Relaxed structures: P4mm BaTiO3(100) on R-3m SrCN2(01-12)

4 cells of BaTiO3(100) on 3 of SrCN2(01-12), with [010] along [2-1-10]; the film is strained by +2.8% and −0.6% in the plane and −0.3% along its normal. The learned potential PET-MAD placed the film on the substrate, for up to three pairs of terminations. DFT then relaxed up to 6 Å on each side of the interface, with the rest of the substrate held and the rest of the film rigid, and the same atoms of each slab alone.

The interface (20 Ba, 18 C, 36 N, 60 O, 18 Sr and 20 Ti atoms), relaxed in r2SCAN+rVV10:
172
Lattice="3.9522 0 0 0 16.599 0 0 0 50.4" pbc="T T F"
N 0.002 2.302 7.186
N 0.002 7.835 7.186
N 0.002 13.368 7.186
C 0.003 1.136 7.539
C 0.003 6.669 7.539
C 0.003 12.202 7.539
Sr 1.979 3.843 7.583
Sr 1.979 9.376 7.583
Sr 1.979 14.909 7.583
N 0.003 5.491 7.922
N 0.003 11.024 7.922
N 0.003 16.557 7.922
N 1.975 3.756 10.147
N 1.975 9.289 10.147
N 1.975 14.822 10.147
C 1.975 2.625 10.622
Sr 0.001 5.396 10.583
C 1.975 8.158 10.622
Sr 0.001 10.929 10.583
C 1.975 13.691 10.622
Sr 0.001 16.462 10.583
N 1.976 1.496 11.102
N 1.976 7.029 11.102
N 1.976 12.562 11.102
N 0 5.188 13.216
N 0 10.721 13.216
N 0 16.254 13.216
Sr 1.976 1.298 13.724
C 0 4.065 13.724
Sr 1.976 6.832 13.724
C 0 9.598 13.724
Sr 1.976 12.364 13.724
C 0 15.131 13.724
N 0 2.942 14.232
N 0 8.475 14.232
N 0 14.008 14.232
N 1.976 1.066 16.334
N 1.976 6.599 16.334
N 1.976 12.132 16.334
Sr 0 2.71 16.842
C 1.976 5.476 16.842
Sr 0 8.243 16.842
C 1.976 11.009 16.842
Sr 0 13.776 16.842
C 1.976 16.543 16.842
N 1.976 4.354 17.35
N 1.976 9.887 17.35
N 1.976 15.42 17.35
N 3.95 2.537 19.399
N 0.004 7.95 19.512
N 3.946 13.675 19.498
C 3.948 1.407 19.881
Sr 1.981 9.715 19.871
C 0 12.514 19.919
Sr 1.974 4.158 19.981
Sr 1.97 15.289 19.986
C 0.001 6.871 20.114
N 0.006 11.365 20.345
N 3.945 0.283 20.381
N 3.949 5.79 20.712
N 1.967 2.285 22.045
N 1.986 9.93 22.339
C 1.973 3.283 22.734
C 1.987 8.832 22.846
Sr 3.939 0.828 22.969
Sr 0.008 11.394 23.099
N 1.957 15.639 23.186
C 1.959 14.406 23.267
N 1.977 4.33 23.395
N 1.985 7.721 23.378
N 1.96 13.181 23.363
Sr 3.942 6.015 23.498
O 1.935 10.665 25.193
O 1.939 2.032 25.286
O 0.014 8.118 25.433
O 3.921 16.541 25.37
Ti 1.878 3.821 25.451
O 0.009 4.088 25.461
O 1.956 6.132 25.539
Ti 1.908 7.901 25.482
Ti 2.015 12.43 25.521
O 3.903 12.518 25.477
Ti 1.95 16.271 25.57
O 1.942 14.536 25.789
Ba 3.941 10.219 27.242
O 1.949 0.005 27.425
Ba 3.911 1.898 27.351
O 1.964 3.976 27.433
O 1.98 8.261 27.392
Ba 3.913 5.993 27.45
O 1.95 12.347 27.468
Ba 3.931 14.352 27.518
O 1.953 2.044 29.433
Ti 1.935 3.858 29.406
O 3.938 4.044 29.415
O 1.955 6.233 29.383
Ti 1.911 8.066 29.39
O 0.006 8.228 29.382
O 1.96 10.333 29.398
Ti 1.964 12.138 29.41
O 3.927 12.343 29.427
O 1.953 14.567 29.425
Ti 1.937 16.382 29.447
O 3.934 16.545 29.406
Ba 3.93 1.89 31.381
O 1.953 4.069 31.381
Ba 3.93 6.04 31.381
O 1.953 8.219 31.381
Ba 3.93 10.189 31.381
O 1.953 12.368 31.381
Ba 3.93 14.339 31.381
O 1.953 16.518 31.381
O 1.953 2.077 33.363
Ti 1.955 3.884 33.364
O 3.929 4.072 33.363
O 1.953 6.227 33.363
Ti 1.955 8.034 33.364
O 3.929 8.222 33.363
O 1.953 10.377 33.363
Ti 1.955 12.184 33.364
O 3.929 12.371 33.363
O 1.953 14.527 33.363
Ti 1.955 16.333 33.364
O 3.929 16.521 33.363
Ba 3.93 1.89 35.344
O 1.953 4.069 35.345
Ba 3.93 6.04 35.344
O 1.953 8.219 35.345
Ba 3.93 10.189 35.344
O 1.953 12.368 35.345
Ba 3.93 14.339 35.344
O 1.953 16.518 35.345
O 1.953 2.077 37.326
Ti 1.955 3.884 37.327
O 3.929 4.072 37.326
O 1.953 6.227 37.326
Ti 1.955 8.034 37.327
O 3.929 8.222 37.326
O 1.953 10.377 37.326
Ti 1.955 12.184 37.327
O 3.929 12.371 37.326
O 1.953 14.527 37.326
Ti 1.955 16.333 37.327
O 3.929 16.521 37.326
Ba 3.932 1.887 39.278
O 1.952 4.069 39.289
Ba 3.932 6.037 39.278
O 1.952 8.219 39.289
Ba 3.932 10.187 39.278
O 1.952 12.369 39.289
Ba 3.932 14.336 39.278
O 1.952 16.518 39.289
O 1.953 2.038 41.318
Ti 1.96 3.902 41.322
O 3.926 4.054 41.295
O 1.953 6.188 41.318
Ti 1.96 8.052 41.322
O 3.926 8.204 41.295
O 1.953 10.337 41.318
Ti 1.96 12.202 41.322
O 3.926 12.354 41.295
O 1.953 14.487 41.318
Ti 1.96 16.351 41.322
O 3.926 16.504 41.295
Ba 3.936 1.866 43.154
O 1.949 4.083 43.206
Ba 3.936 6.016 43.154
O 1.949 8.233 43.206
Ba 3.936 10.166 43.154
O 1.949 12.383 43.206
Ba 3.936 14.316 43.154
O 1.949 16.532 43.206

The strained slab of P4mm BaTiO3(100) alone (20 Ba, 60 O and 20 Ti atoms), relaxed in r2SCAN+rVV10:
100
Lattice="3.9522 0 0 0 16.599 0 0 0 32" pbc="T T F"
O 0.034 4.122 7.116
O 0.039 8.271 7.117
O 3.882 12.422 7.117
O 0.026 16.573 7.117
O 1.97 2.139 7.171
O 1.976 6.288 7.171
O 1.96 10.438 7.171
O 1.95 14.588 7.171
Ti 1.895 3.902 7.255
Ti 1.901 8.051 7.255
Ti 2.017 12.201 7.255
Ti 1.885 16.352 7.255
Ba 3.911 1.908 9.032
Ba 3.917 6.058 9.031
Ba 3.939 10.208 9.031
Ba 3.915 14.357 9.032
O 1.965 4.076 9.119
O 1.971 8.226 9.119
O 1.949 12.375 9.119
O 1.96 16.525 9.119
O 1.953 2.078 11.103
Ti 1.916 3.887 11.117
O 3.945 4.076 11.1
O 1.956 6.228 11.103
Ti 1.92 8.037 11.117
O 3.949 8.225 11.1
O 1.957 10.378 11.103
Ti 1.938 12.187 11.117
O 3.936 12.374 11.1
O 1.951 14.528 11.103
Ti 1.915 16.337 11.117
O 3.943 16.525 11.1
Ba 3.928 1.892 13.071
O 1.951 4.071 13.071
Ba 3.928 6.041 13.071
O 1.951 8.22 13.071
Ba 3.928 10.191 13.071
O 1.951 12.37 13.071
Ba 3.928 14.341 13.071
O 1.951 16.52 13.071
O 1.95 2.079 15.053
Ti 1.952 3.886 15.053
O 3.926 4.074 15.053
O 1.95 6.229 15.053
Ti 1.952 8.036 15.053
O 3.926 8.223 15.053
O 1.95 10.379 15.053
Ti 1.952 12.185 15.053
O 3.926 12.373 15.053
O 1.95 14.528 15.053
Ti 1.952 16.335 15.053
O 3.926 16.523 15.053
Ba 3.928 1.892 17.034
O 1.951 4.071 17.034
Ba 3.928 6.041 17.034
O 1.951 8.22 17.034
Ba 3.928 10.191 17.034
O 1.951 12.37 17.034
Ba 3.928 14.341 17.034
O 1.951 16.52 17.034
O 1.95 2.079 19.016
Ti 1.952 3.886 19.016
O 3.926 4.074 19.016
O 1.95 6.229 19.016
Ti 1.952 8.036 19.016
O 3.926 8.223 19.016
O 1.95 10.379 19.016
Ti 1.952 12.185 19.016
O 3.926 12.373 19.016
O 1.95 14.528 19.016
Ti 1.952 16.335 19.016
O 3.926 16.523 19.016
Ba 3.93 1.889 20.968
O 1.95 4.071 20.978
Ba 3.93 6.039 20.968
O 1.95 8.221 20.978
Ba 3.93 10.188 20.968
O 1.95 12.37 20.978
Ba 3.93 14.338 20.968
O 1.95 16.52 20.978
O 1.95 2.04 23.007
Ti 1.957 3.904 23.011
O 3.924 4.056 22.984
O 1.95 6.189 23.007
Ti 1.957 8.054 23.011
O 3.924 8.206 22.984
O 1.95 10.339 23.007
Ti 1.957 12.203 23.011
O 3.924 12.356 22.984
O 1.95 14.489 23.007
Ti 1.957 16.353 23.011
O 3.924 16.506 22.984
Ba 3.933 1.868 24.843
Ba 3.933 6.018 24.843
Ba 3.933 10.168 24.843
Ba 3.933 14.317 24.843
O 1.946 4.085 24.895
O 1.946 8.235 24.895
O 1.946 12.384 24.895
O 1.946 16.534 24.895

The interface (20 Ba, 18 C, 36 N, 60 O, 18 Sr and 20 Ti atoms), relaxed in r2SCAN+rVV10:
172
Lattice="3.9522 0 0 0 16.599 0 0 0 50.4" pbc="T T F"
N 0.002 2.302 6.921
N 0.002 7.835 6.921
N 0.002 13.368 6.921
C 0.003 1.136 7.275
Sr 1.979 3.843 7.318
C 0.003 6.669 7.275
Sr 1.979 9.376 7.318
C 0.003 12.202 7.275
Sr 1.979 14.909 7.318
N 0.003 5.491 7.658
N 0.003 11.024 7.658
N 0.003 16.557 7.658
N 1.975 3.756 9.882
N 1.975 9.289 9.882
N 1.975 14.822 9.882
Sr 0.001 5.396 10.319
Sr 0.001 10.929 10.319
Sr 0.001 16.462 10.319
C 1.975 2.625 10.357
C 1.975 8.158 10.357
C 1.975 13.691 10.357
N 1.976 1.496 10.837
N 1.976 7.029 10.837
N 1.976 12.562 10.837
N 0 5.188 12.951
N 0 10.721 12.951
N 0 16.254 12.951
Sr 1.976 1.298 13.459
C 0 4.065 13.459
Sr 1.976 6.832 13.459
C 0 9.598 13.459
Sr 1.976 12.364 13.459
C 0 15.131 13.459
N 0 2.942 13.968
N 0 8.475 13.968
N 0 14.008 13.968
N 1.976 1.066 16.069
N 1.976 6.599 16.069
N 1.976 12.132 16.069
Sr 0 2.71 16.578
C 1.976 5.476 16.578
Sr 0 8.243 16.578
C 1.976 11.009 16.578
Sr 0 13.776 16.578
C 1.976 16.543 16.578
N 1.976 4.354 17.086
N 1.976 9.887 17.086
N 1.976 15.42 17.086
N 0.002 2.487 19.198
N 3.952 7.998 19.168
N 0 13.606 19.223
Sr 1.976 9.603 19.629
C 3.952 12.437 19.606
C 0 1.366 19.708
Sr 1.978 4.156 19.667
C 0.002 6.868 19.664
Sr 1.976 15.248 19.754
N 3.952 11.27 19.999
N 3.952 0.245 20.215
N 0.002 5.749 20.159
N 1.979 4.103 22.275
N 1.976 9.612 22.27
C 1.976 2.897 22.511
Sr 0 11.193 22.515
N 1.975 15.123 22.53
C 1.978 8.416 22.568
C 1.974 13.902 22.728
N 1.975 1.721 22.831
Sr 0.003 5.607 22.83
Sr 3.951 0.223 22.871
N 1.979 7.234 22.869
N 1.976 12.697 22.936
O 0.006 5.157 25.417
O 0.002 0.778 25.454
Ba 1.969 2.875 25.53
O 3.95 9.367 25.604
Ba 1.972 15.197 25.63
Ba 1.975 7.21 25.658
Ba 1.976 11.251 25.67
O 3.949 13.341 25.66
O 0 3.085 27.347
Ti 3.942 0.725 27.405
O 1.979 0.914 27.418
Ti 3.934 4.945 27.376
O 1.986 5.088 27.401
O 0 7.248 27.461
Ti 0.002 9.131 27.488
O 1.973 9.251 27.528
Ti 0 13.196 27.527
O 3.95 15.492 27.489
O 3.95 11.345 27.558
O 1.973 13.35 27.558
O 0 0.945 29.437
Ba 1.973 2.919 29.438
O 0.002 5.066 29.422
Ba 1.975 7.057 29.473
O 3.95 9.243 29.5
Ba 1.975 11.208 29.531
O 3.95 13.415 29.514
Ba 1.974 15.375 29.5
Ti 0 0.759 31.442
O 1.975 0.946 31.441
O 3.951 3.102 31.442
Ti 0 4.908 31.442
O 1.975 5.096 31.441
O 3.951 7.251 31.442
Ti 0 9.058 31.442
O 1.975 9.246 31.441
O 3.951 11.401 31.442
Ti 0 13.208 31.442
O 1.975 13.396 31.441
O 3.951 15.551 31.442
O 3.951 0.943 33.423
Ba 1.976 2.914 33.423
O 3.951 5.093 33.423
Ba 1.976 7.064 33.423
O 3.951 9.243 33.423
Ba 1.976 11.214 33.423
O 3.951 13.393 33.423
Ba 1.976 15.363 33.423
Ti 0 0.759 35.405
O 1.975 0.946 35.405
O 3.951 3.102 35.405
Ti 0 4.908 35.405
O 1.975 5.096 35.405
O 3.951 7.251 35.405
Ti 0 9.058 35.405
O 1.975 9.246 35.405
O 3.951 11.401 35.405
Ti 0 13.208 35.405
O 1.975 13.396 35.405
O 3.951 15.551 35.405
O 3.951 0.943 37.386
Ba 1.976 2.914 37.386
O 3.951 5.093 37.386
Ba 1.976 7.064 37.386
O 3.951 9.243 37.386
Ba 1.976 11.214 37.386
O 3.951 13.393 37.386
Ba 1.976 15.363 37.386
Ti 3.939 0.76 39.338
Ti 3.939 4.91 39.338
Ti 3.939 9.06 39.338
Ti 3.939 13.209 39.338
O 1.984 0.954 39.357
O 0.001 3.107 39.354
O 1.984 5.103 39.357
O 0.001 7.257 39.354
O 1.984 9.253 39.357
O 0.001 11.407 39.354
O 1.984 13.403 39.357
O 0.001 15.556 39.354
O 0.003 0.949 41.334
O 0.003 5.098 41.334
O 0.003 9.248 41.334
O 0.003 13.398 41.334
Ba 1.975 2.925 41.423
Ba 1.975 7.074 41.423
Ba 1.975 11.224 41.423
Ba 1.975 15.374 41.423
Ti 3.946 0.772 43.2
Ti 3.946 4.921 43.2
Ti 3.946 9.071 43.2
Ti 3.946 13.221 43.2
O 1.986 0.993 43.346
O 0.004 3.165 43.286
O 1.986 5.143 43.346
O 0.004 7.315 43.286
O 1.986 9.293 43.346
O 0.004 11.465 43.286
O 1.986 13.443 43.346
O 0.004 15.615 43.286

The strained slab of P4mm BaTiO3(100) alone (20 Ba, 60 O and 20 Ti atoms), relaxed in r2SCAN+rVV10:
100
Lattice="3.9522 0 0 0 16.599 0 0 0 32" pbc="T T F"
O 3.951 0.972 7.104
O 3.951 5.121 7.104
O 3.951 9.271 7.104
O 3.951 13.421 7.104
Ba 1.976 2.912 7.158
Ba 1.976 7.061 7.158
Ba 1.976 11.211 7.158
Ba 1.976 15.361 7.158
Ti 3.952 0.795 8.991
O 1.975 0.946 9.016
O 3.952 3.081 8.999
Ti 3.952 4.945 8.991
O 1.975 5.096 9.016
O 3.952 7.231 8.999
Ti 3.952 9.095 8.991
O 1.975 9.246 9.016
O 3.952 11.38 8.999
Ti 3.952 13.244 8.991
O 1.975 13.396 9.016
O 3.952 15.53 8.999
O 3.951 0.961 11.018
Ba 1.976 2.932 11.034
O 3.951 5.111 11.018
Ba 1.976 7.081 11.034
O 3.951 9.261 11.018
Ba 1.976 11.231 11.034
O 3.951 13.411 11.018
Ba 1.976 15.381 11.034
Ti 0 0.777 12.986
O 1.975 0.965 12.986
O 3.951 3.12 12.986
Ti 0 4.927 12.986
O 1.975 5.114 12.986
O 3.951 7.27 12.986
Ti 0 9.076 12.986
O 1.975 9.264 12.986
O 3.951 11.42 12.986
Ti 0 13.226 12.986
O 1.975 13.414 12.986
O 3.951 15.569 12.986
O 3.951 0.962 14.967
Ba 1.976 2.933 14.967
O 3.951 5.112 14.967
Ba 1.976 7.082 14.967
O 3.951 9.261 14.967
Ba 1.976 11.232 14.967
O 3.951 13.411 14.967
Ba 1.976 15.382 14.967
Ti 0 0.777 16.949
O 1.975 0.965 16.949
O 3.951 3.12 16.949
Ti 0 4.927 16.949
O 1.975 5.114 16.949
O 3.951 7.27 16.949
Ti 0 9.076 16.949
O 1.975 9.264 16.949
O 3.951 11.42 16.949
Ti 0 13.226 16.949
O 1.975 13.414 16.949
O 3.951 15.569 16.949
O 3.951 0.962 18.93
Ba 1.976 2.933 18.93
O 3.951 5.112 18.93
Ba 1.976 7.082 18.93
O 3.951 9.261 18.93
Ba 1.976 11.232 18.93
O 3.951 13.411 18.93
Ba 1.976 15.382 18.93
Ti 3.939 0.778 20.882
O 1.984 0.972 20.901
O 0.001 3.125 20.898
Ti 3.939 4.928 20.882
O 1.984 5.122 20.901
O 0.001 7.275 20.898
Ti 3.939 9.078 20.882
O 1.984 9.272 20.901
O 0.001 11.425 20.898
Ti 3.939 13.228 20.882
O 1.984 13.421 20.901
O 0.001 15.575 20.898
O 0.003 0.967 22.878
O 0.003 5.117 22.878
O 0.003 9.266 22.878
O 0.003 13.416 22.878
Ba 1.975 2.943 22.968
Ba 1.975 7.093 22.968
Ba 1.975 11.242 22.968
Ba 1.975 15.392 22.968
Ti 3.946 0.79 24.744
Ti 3.946 4.94 24.744
Ti 3.946 9.089 24.744
Ti 3.946 13.239 24.744
O 0.005 3.184 24.83
O 0.005 7.334 24.83
O 0.005 11.483 24.83
O 0.005 15.633 24.83
O 1.986 1.012 24.89
O 1.986 5.161 24.89
O 1.986 9.311 24.89
O 1.986 13.461 24.89
